Relaxed structures from a DFT study of cyclo[CH2CH2CH2CH2CHCH] adsorbed on Ir(111)

They can include metastable forms and reference structures, such as a clean host or a free molecule. Learned potentials proposed many of the starting structures, and made any amorphous part.

A slab (C6H10Ir96), relaxed in rev-vdW-DF2 with the first 64 atoms held:
112
Lattice="10.9144 0 0 -5.4572 9.4522 0 0 0 30" pbc="T T F"
Ir 1.364 0.788 6
Ir 4.093 0.788 6
Ir 6.822 0.788 6
Ir 9.55 0.788 6
Ir 0 3.151 6
Ir 2.729 3.151 6
Ir 5.457 3.151 6
Ir 8.186 3.151 6
Ir -1.364 5.514 6
Ir 1.364 5.514 6
Ir 4.093 5.514 6
Ir 6.822 5.514 6
Ir -2.729 7.877 6
Ir 0 7.877 6
Ir 2.729 7.877 6
Ir 5.457 7.877 6
Ir 0 0 8.228
Ir 2.729 0 8.228
Ir 5.457 0 8.228
Ir 8.186 0 8.228
Ir -1.364 2.363 8.228
Ir 1.364 2.363 8.228
Ir 4.093 2.363 8.228
Ir 6.822 2.363 8.228
Ir -2.729 4.726 8.228
Ir 0 4.726 8.228
Ir 2.729 4.726 8.228
Ir 5.457 4.726 8.228
Ir -4.093 7.089 8.228
Ir -1.364 7.089 8.228
Ir 1.364 7.089 8.228
Ir 4.093 7.089 8.228
Ir 0 1.575 10.456
Ir 2.729 1.575 10.456
Ir 5.457 1.575 10.456
Ir 8.186 1.575 10.456
Ir -1.364 3.938 10.456
Ir 1.364 3.938 10.456
Ir 4.093 3.938 10.456
Ir 6.822 3.938 10.456
Ir -2.729 6.301 10.456
Ir 0 6.301 10.456
Ir 2.729 6.301 10.456
Ir 5.457 6.301 10.456
Ir -4.093 8.665 10.456
Ir -1.364 8.665 10.456
Ir 1.364 8.665 10.456
Ir 4.093 8.665 10.456
Ir 1.364 0.788 12.684
Ir 4.093 0.788 12.684
Ir 6.822 0.788 12.684
Ir 9.55 0.788 12.684
Ir 0 3.151 12.684
Ir 2.729 3.151 12.684
Ir 5.457 3.151 12.684
Ir 8.186 3.151 12.684
Ir -1.364 5.514 12.684
Ir 1.364 5.514 12.684
Ir 4.093 5.514 12.684
Ir 6.822 5.514 12.684
Ir -2.729 7.877 12.684
Ir 0 7.877 12.684
Ir 2.729 7.877 12.684
Ir 5.457 7.877 12.684
Ir 2.732 0.002 14.896
Ir 1.368 2.362 14.897
Ir 4.097 2.366 14.904
Ir 6.826 2.356 14.902
Ir 9.553 2.356 14.897
Ir -2.728 4.724 14.899
Ir 0.008 4.723 14.894
Ir 2.736 4.737 14.904
Ir 5.455 4.733 14.907
Ir -1.359 7.089 14.895
Ir 1.381 7.079 14.904
Ir 4.089 7.096 14.915
Ir 6.819 7.089 14.903
Ir 0.029 9.439 14.942
Ir 2.743 9.442 14.912
Ir 5.457 9.445 14.902
Ir 0.01 1.581 17.081
Ir 2.732 1.577 17.081
Ir 5.457 1.59 17.087
Ir 8.195 1.591 17.078
Ir -1.359 3.928 17.08
Ir 1.368 3.933 17.078
Ir 4.088 3.944 17.083
Ir 6.831 3.924 17.085
Ir -2.72 6.296 17.08
Ir -0.037 6.271 17.068
Ir 5.486 6.277 17.085
Ir -4.074 8.671 17.073
Ir -1.381 8.664 17.082
Ir 1.33 8.655 17.122
Ir 2.709 6.307 17.181
Ir 4.143 8.67 17.161
H 1.619 8.264 18.902
C 2.478 7.421 18.985
H 5.233 6.572 19.224
C 3.757 8.185 19.192
H 3.591 9.147 19.71
H 1.11 5.976 19.884
C 4.832 7.379 19.907
H 3.402 4.997 20.083
H 5.7 8.017 20.134
C 1.96 6.609 20.183
C 3.091 5.78 20.799
H 1.586 7.322 20.945
C 4.291 6.662 21.151
H 5.094 6.061 21.606
H 2.712 5.267 21.697
H 3.991 7.417 21.901

A slab (C6H10Ir96), relaxed in rev-vdW-DF2 with the first 64 atoms held:
112
Lattice="10.9144 0 0 -5.4572 9.4522 0 0 0 30" pbc="T T F"
Ir 1.364 0.788 6
Ir 4.093 0.788 6
Ir 6.822 0.788 6
Ir 9.55 0.788 6
Ir 0 3.151 6
Ir 2.729 3.151 6
Ir 5.457 3.151 6
Ir 8.186 3.151 6
Ir -1.364 5.514 6
Ir 1.364 5.514 6
Ir 4.093 5.514 6
Ir 6.822 5.514 6
Ir -2.729 7.877 6
Ir 0 7.877 6
Ir 2.729 7.877 6
Ir 5.457 7.877 6
Ir 0 0 8.228
Ir 2.729 0 8.228
Ir 5.457 0 8.228
Ir 8.186 0 8.228
Ir -1.364 2.363 8.228
Ir 1.364 2.363 8.228
Ir 4.093 2.363 8.228
Ir 6.822 2.363 8.228
Ir -2.729 4.726 8.228
Ir 0 4.726 8.228
Ir 2.729 4.726 8.228
Ir 5.457 4.726 8.228
Ir -4.093 7.089 8.228
Ir -1.364 7.089 8.228
Ir 1.364 7.089 8.228
Ir 4.093 7.089 8.228
Ir 0 1.575 10.456
Ir 2.729 1.575 10.456
Ir 5.457 1.575 10.456
Ir 8.186 1.575 10.456
Ir -1.364 3.938 10.456
Ir 1.364 3.938 10.456
Ir 4.093 3.938 10.456
Ir 6.822 3.938 10.456
Ir -2.729 6.301 10.456
Ir 0 6.301 10.456
Ir 2.729 6.301 10.456
Ir 5.457 6.301 10.456
Ir -4.093 8.665 10.456
Ir -1.364 8.665 10.456
Ir 1.364 8.665 10.456
Ir 4.093 8.665 10.456
Ir 1.364 0.788 12.684
Ir 4.093 0.788 12.684
Ir 6.822 0.788 12.684
Ir 9.55 0.788 12.684
Ir 0 3.151 12.684
Ir 2.729 3.151 12.684
Ir 5.457 3.151 12.684
Ir 8.186 3.151 12.684
Ir -1.364 5.514 12.684
Ir 1.364 5.514 12.684
Ir 4.093 5.514 12.684
Ir 6.822 5.514 12.684
Ir -2.729 7.877 12.684
Ir 0 7.877 12.684
Ir 2.729 7.877 12.684
Ir 5.457 7.877 12.684
Ir -1.36 2.359 14.894
Ir 1.372 2.368 14.899
Ir 4.094 2.369 14.901
Ir 6.825 2.361 14.898
Ir -2.725 4.724 14.896
Ir 0.011 4.729 14.895
Ir 2.733 4.745 14.922
Ir 5.453 4.728 14.893
Ir -4.092 7.087 14.896
Ir -1.355 7.088 14.903
Ir 1.388 7.075 14.931
Ir 4.084 7.074 14.923
Ir 0.008 9.445 14.906
Ir 2.734 9.441 14.895
Ir 5.458 9.443 14.898
Ir -2.726 9.451 14.893
Ir 0.011 1.568 17.085
Ir 2.74 1.566 17.079
Ir 5.467 1.577 17.083
Ir 8.198 1.577 17.078
Ir -1.361 3.924 17.076
Ir 1.361 3.917 17.067
Ir 4.121 3.918 17.072
Ir 6.835 3.932 17.084
Ir -2.721 6.293 17.082
Ir -0.014 6.288 17.084
Ir 5.496 6.286 17.07
Ir -4.08 8.66 17.079
Ir -1.367 8.666 17.081
Ir 1.358 8.678 17.079
Ir 4.116 8.678 17.064
Ir 2.747 6.302 17.384
H 1.405 8.512 19.209
H -0.041 6.205 19.317
C 2.805 5.612 19.477
C 3.001 7.026 19.461
H 4.035 7.378 19.54
H 1.244 4.104 19.557
H 3.705 4.992 19.564
C 1.964 7.976 20.032
C 1.58 5.001 20.119
C 0.435 5.983 20.311
H 2.477 8.793 20.564
H -0.368 5.527 20.911
C 0.924 7.291 20.922
H 1.902 4.617 21.108
H 0.083 7.978 21.102
H 1.379 7.077 21.907

A slab (C6H10Ir96), relaxed in rev-vdW-DF2 with the first 64 atoms held:
112
Lattice="10.9144 0 0 -5.4572 9.4522 0 0 0 30" pbc="T T F"
Ir 1.364 0.788 6
Ir 4.093 0.788 6
Ir 6.822 0.788 6
Ir 9.55 0.788 6
Ir 0 3.151 6
Ir 2.729 3.151 6
Ir 5.457 3.151 6
Ir 8.186 3.151 6
Ir -1.364 5.514 6
Ir 1.364 5.514 6
Ir 4.093 5.514 6
Ir 6.822 5.514 6
Ir -2.729 7.877 6
Ir 0 7.877 6
Ir 2.729 7.877 6
Ir 5.457 7.877 6
Ir 0 0 8.228
Ir 2.729 0 8.228
Ir 5.457 0 8.228
Ir 8.186 0 8.228
Ir -1.364 2.363 8.228
Ir 1.364 2.363 8.228
Ir 4.093 2.363 8.228
Ir 6.822 2.363 8.228
Ir -2.729 4.726 8.228
Ir 0 4.726 8.228
Ir 2.729 4.726 8.228
Ir 5.457 4.726 8.228
Ir -4.093 7.089 8.228
Ir -1.364 7.089 8.228
Ir 1.364 7.089 8.228
Ir 4.093 7.089 8.228
Ir 0 1.575 10.456
Ir 2.729 1.575 10.456
Ir 5.457 1.575 10.456
Ir 8.186 1.575 10.456
Ir -1.364 3.938 10.456
Ir 1.364 3.938 10.456
Ir 4.093 3.938 10.456
Ir 6.822 3.938 10.456
Ir -2.729 6.301 10.456
Ir 0 6.301 10.456
Ir 2.729 6.301 10.456
Ir 5.457 6.301 10.456
Ir -4.093 8.665 10.456
Ir -1.364 8.665 10.456
Ir 1.364 8.665 10.456
Ir 4.093 8.665 10.456
Ir 1.364 0.788 12.684
Ir 4.093 0.788 12.684
Ir 6.822 0.788 12.684
Ir 9.55 0.788 12.684
Ir 0 3.151 12.684
Ir 2.729 3.151 12.684
Ir 5.457 3.151 12.684
Ir 8.186 3.151 12.684
Ir -1.364 5.514 12.684
Ir 1.364 5.514 12.684
Ir 4.093 5.514 12.684
Ir 6.822 5.514 12.684
Ir -2.729 7.877 12.684
Ir 0 7.877 12.684
Ir 2.729 7.877 12.684
Ir 5.457 7.877 12.684
Ir 2.734 -0.001 14.894
Ir 5.461 0.014 14.907
Ir 8.188 0.012 14.913
Ir 6.829 2.349 14.922
Ir 1.37 2.36 14.901
Ir 4.103 2.357 14.903
Ir 9.552 2.357 14.898
Ir 0.007 4.72 14.895
Ir 2.735 4.723 14.907
Ir 5.462 4.715 14.902
Ir 8.19 4.715 14.9
Ir -4.09 7.082 14.896
Ir -1.357 7.087 14.899
Ir 1.373 7.113 14.937
Ir 4.093 7.09 14.904
Ir 5.457 9.45 14.898
Ir 0.025 1.565 17.079
Ir 2.736 1.561 17.079
Ir -1.35 3.93 17.076
Ir 1.375 3.926 17.083
Ir 4.117 3.911 17.083
Ir 6.826 3.958 17.075
Ir -2.718 6.283 17.084
Ir 0.006 6.269 17.082
Ir 2.752 6.272 17.087
Ir 5.465 6.29 17.084
Ir -1.403 8.631 17.071
Ir 1.351 8.623 17.121
Ir 4.125 8.642 17.081
Ir -4.087 8.651 17.078
Ir 5.46 1.54 17.197
Ir 8.241 1.583 17.16
H 1.179 9.026 18.856
C 6.317 0.774 18.956
C 7.628 1.467 19.181
H 7.431 2.502 19.514
H 3.302 9.199 19.857
H 4.555 0.036 20.018
C 5.468 0.618 20.221
C 8.49 0.758 20.217
H 9.433 1.303 20.38
H 5.153 1.632 20.526
H 1.04 8.353 21.038
C 0.867 9.408 21.318
C 7.675 0.655 21.523
H 7.504 1.673 21.918
H 8.262 0.117 22.284
H 0.299 9.393 22.262

A slab (C6H10Ir96), relaxed in rev-vdW-DF2 with the first 64 atoms held:
112
Lattice="10.9144 0 0 -5.4572 9.4522 0 0 0 30" pbc="T T F"
Ir 1.364 0.788 6
Ir 4.093 0.788 6
Ir 6.822 0.788 6
Ir 9.55 0.788 6
Ir 0 3.151 6
Ir 2.729 3.151 6
Ir 5.457 3.151 6
Ir 8.186 3.151 6
Ir -1.364 5.514 6
Ir 1.364 5.514 6
Ir 4.093 5.514 6
Ir 6.822 5.514 6
Ir -2.729 7.877 6
Ir 0 7.877 6
Ir 2.729 7.877 6
Ir 5.457 7.877 6
Ir 0 0 8.228
Ir 2.729 0 8.228
Ir 5.457 0 8.228
Ir 8.186 0 8.228
Ir -1.364 2.363 8.228
Ir 1.364 2.363 8.228
Ir 4.093 2.363 8.228
Ir 6.822 2.363 8.228
Ir -2.729 4.726 8.228
Ir 0 4.726 8.228
Ir 2.729 4.726 8.228
Ir 5.457 4.726 8.228
Ir -4.093 7.089 8.228
Ir -1.364 7.089 8.228
Ir 1.364 7.089 8.228
Ir 4.093 7.089 8.228
Ir 0 1.575 10.456
Ir 2.729 1.575 10.456
Ir 5.457 1.575 10.456
Ir 8.186 1.575 10.456
Ir -1.364 3.938 10.456
Ir 1.364 3.938 10.456
Ir 4.093 3.938 10.456
Ir 6.822 3.938 10.456
Ir -2.729 6.301 10.456
Ir 0 6.301 10.456
Ir 2.729 6.301 10.456
Ir 5.457 6.301 10.456
Ir -4.093 8.665 10.456
Ir -1.364 8.665 10.456
Ir 1.364 8.665 10.456
Ir 4.093 8.665 10.456
Ir 1.364 0.788 12.684
Ir 4.093 0.788 12.684
Ir 6.822 0.788 12.684
Ir 9.55 0.788 12.684
Ir 0 3.151 12.684
Ir 2.729 3.151 12.684
Ir 5.457 3.151 12.684
Ir 8.186 3.151 12.684
Ir -1.364 5.514 12.684
Ir 1.364 5.514 12.684
Ir 4.093 5.514 12.684
Ir 6.822 5.514 12.684
Ir -2.729 7.877 12.684
Ir 0 7.877 12.684
Ir 2.729 7.877 12.684
Ir 5.457 7.877 12.684
Ir 0.001 0.001 14.9
Ir 2.735 -0.001 14.896
Ir 5.466 0.002 14.9
Ir 8.19 0.003 14.897
Ir -1.363 2.379 14.909
Ir 1.364 2.364 14.898
Ir 4.104 2.365 14.9
Ir 6.833 2.377 14.908
Ir -0.008 4.715 14.912
Ir 2.733 4.721 14.908
Ir 5.474 4.718 14.916
Ir 8.187 4.715 14.922
Ir -1.363 7.078 14.903
Ir 1.364 7.077 14.899
Ir 4.096 7.079 14.899
Ir 6.824 7.082 14.897
Ir 8.197 1.528 17.058
Ir 0.023 1.558 17.079
Ir 2.742 1.568 17.081
Ir 5.465 1.568 17.081
Ir 1.385 3.925 17.083
Ir 4.103 3.925 17.086
Ir -2.718 6.337 17.068
Ir 0.012 6.298 17.079
Ir 2.736 6.293 17.083
Ir 5.456 6.303 17.073
Ir 1.374 8.649 17.083
Ir -4.083 8.666 17.077
Ir -1.345 8.668 17.084
Ir 4.105 8.651 17.079
Ir -1.351 3.919 17.191
Ir 6.847 3.938 17.214
C -1.937 3.758 19.253
C 7.49 4.024 19.27
H -3.252 6.17 19.438
H 9.181 2.7 19.496
H 6.921 3.181 19.699
H -1.033 5.684 19.775
H 6.084 5.553 19.934
C 7.162 5.327 19.974
C -1.121 4.659 20.178
H -0.093 4.273 20.264
C 7.673 5.305 21.431
C -1.826 4.696 21.546
H -3.251 6.339 21.812
H -1.885 3.665 21.932
H 6.963 4.735 22.051
H -1.216 5.265 22.264
